Relaxed structures: R-3m TlBiS2(10-14) on R-3m RbLuS2(10-14)

1 cell of TlBiS2(10-14) on 1 of RbLuS2(10-14), with [1-210] along [1-210]; the film is strained by +1.4% and −3.7% in the plane and +0.4% along its normal. The learned potential PET-MAD placed the film on the substrate, for up to three pairs of terminations. DFT then relaxed up to 6 Å on each side of the interface, with the rest of the substrate held and the rest of the film rigid, and the same atoms of each slab alone.

The interface (8 Bi, 7 Lu, 7 Rb, 30 S and 8 Tl atoms), relaxed in r2SCAN+rVV10:
60
Lattice="3.9486 0 0 0 8.863 0 0 0 56" pbc="T T F"
Rb 0.007 7.064 6.949
S 1.977 0.896 7.007
Lu 0.001 2.577 7.477
S 1.977 4.453 7.454
S 0.001 2.658 10.048
Rb 1.977 0.02 10.139
Lu 1.975 4.531 10.153
S 0 6.333 10.369
S 1.974 4.435 12.866
Rb 0 1.827 13.101
Lu 0 6.258 13.101
S 1.974 8.081 13.337
S 0 6.194 15.798
Rb 1.974 3.586 16.034
Lu 1.974 8.017 16.034
S 0 0.977 16.27
S 1.974 7.953 18.731
Lu 0 0.913 18.966
Rb 0 5.345 18.966
S 1.974 2.736 19.202
S 0.001 0.853 21.669
Lu 1.975 2.671 21.891
Rb 1.974 7.12 21.897
S 0.001 4.497 22.13
S 1.977 2.61 24.593
Lu 0.003 4.395 24.817
Rb 0.004 0.054 24.893
S 1.977 6.243 25.032
S 0.004 4.215 27.519
Bi 1.978 6.204 27.799
Tl 1.978 1.865 27.864
S 0.004 8.181 28.018
S 1.978 6.158 30.698
Tl 0.005 3.749 30.824
Bi 0.004 8.15 30.831
S 1.979 1.3 30.96
S 0.007 8.159 33.659
Bi 1.981 1.286 33.808
Tl 1.98 5.721 33.812
S 0.006 3.273 33.956
S 1.981 1.245 36.657
Bi 0.007 3.235 36.806
Tl 0.006 7.67 36.81
S 1.981 5.222 36.954
S 0.007 3.194 39.656
Tl 1.98 0.756 39.808
Bi 1.981 5.184 39.805
S 0.006 7.171 39.953
S 1.981 5.143 42.654
Tl 0.006 2.705 42.807
Bi 0.007 7.133 42.803
S 1.981 0.258 42.951
Tl 1.988 4.625 45.787
S 0.013 7.039 45.75
Bi 1.986 0.117 45.919
S 0.011 2.191 46.062
S 1.975 0.176 48.596
Bi 0 2.306 48.666
S 1.976 4.156 48.766
Tl 0.005 6.675 49.036

The strained slab of R-3m TlBiS2(10-14) alone (8 Bi, 16 S and 8 Tl atoms), relaxed in r2SCAN+rVV10:
32
Lattice="3.9486 0 0 0 8.863 0 0 0 34.56" pbc="T T F"
Tl 1.982 1.729 6.665
S 0.008 4.26 6.866
Bi 1.982 6.116 6.926
S 0.008 8.25 7.009
S 1.982 6.254 9.531
Bi 0.007 8.309 9.679
S 1.982 1.403 9.838
Tl 0.008 3.802 9.821
S 0.006 8.165 12.632
Bi 1.98 1.292 12.781
Tl 1.979 5.727 12.784
S 0.005 3.279 12.929
S 1.98 1.251 15.63
Bi 0.005 3.241 15.779
Tl 0.005 7.676 15.783
S 1.979 5.228 15.927
S 0.006 3.2 18.628
Tl 1.979 0.762 18.781
Bi 1.98 5.19 18.777
S 0.005 7.177 18.926
S 1.98 5.149 21.627
Tl 0.005 2.711 21.779
Bi 0.005 7.139 21.776
S 1.979 0.263 21.924
S 0.012 7.045 24.723
Tl 1.987 4.631 24.759
Bi 1.984 0.122 24.892
S 0.009 2.197 25.034
S 1.974 0.182 27.569
Bi 3.948 2.312 27.639
S 1.975 4.162 27.739
Tl 0.004 6.681 28.009
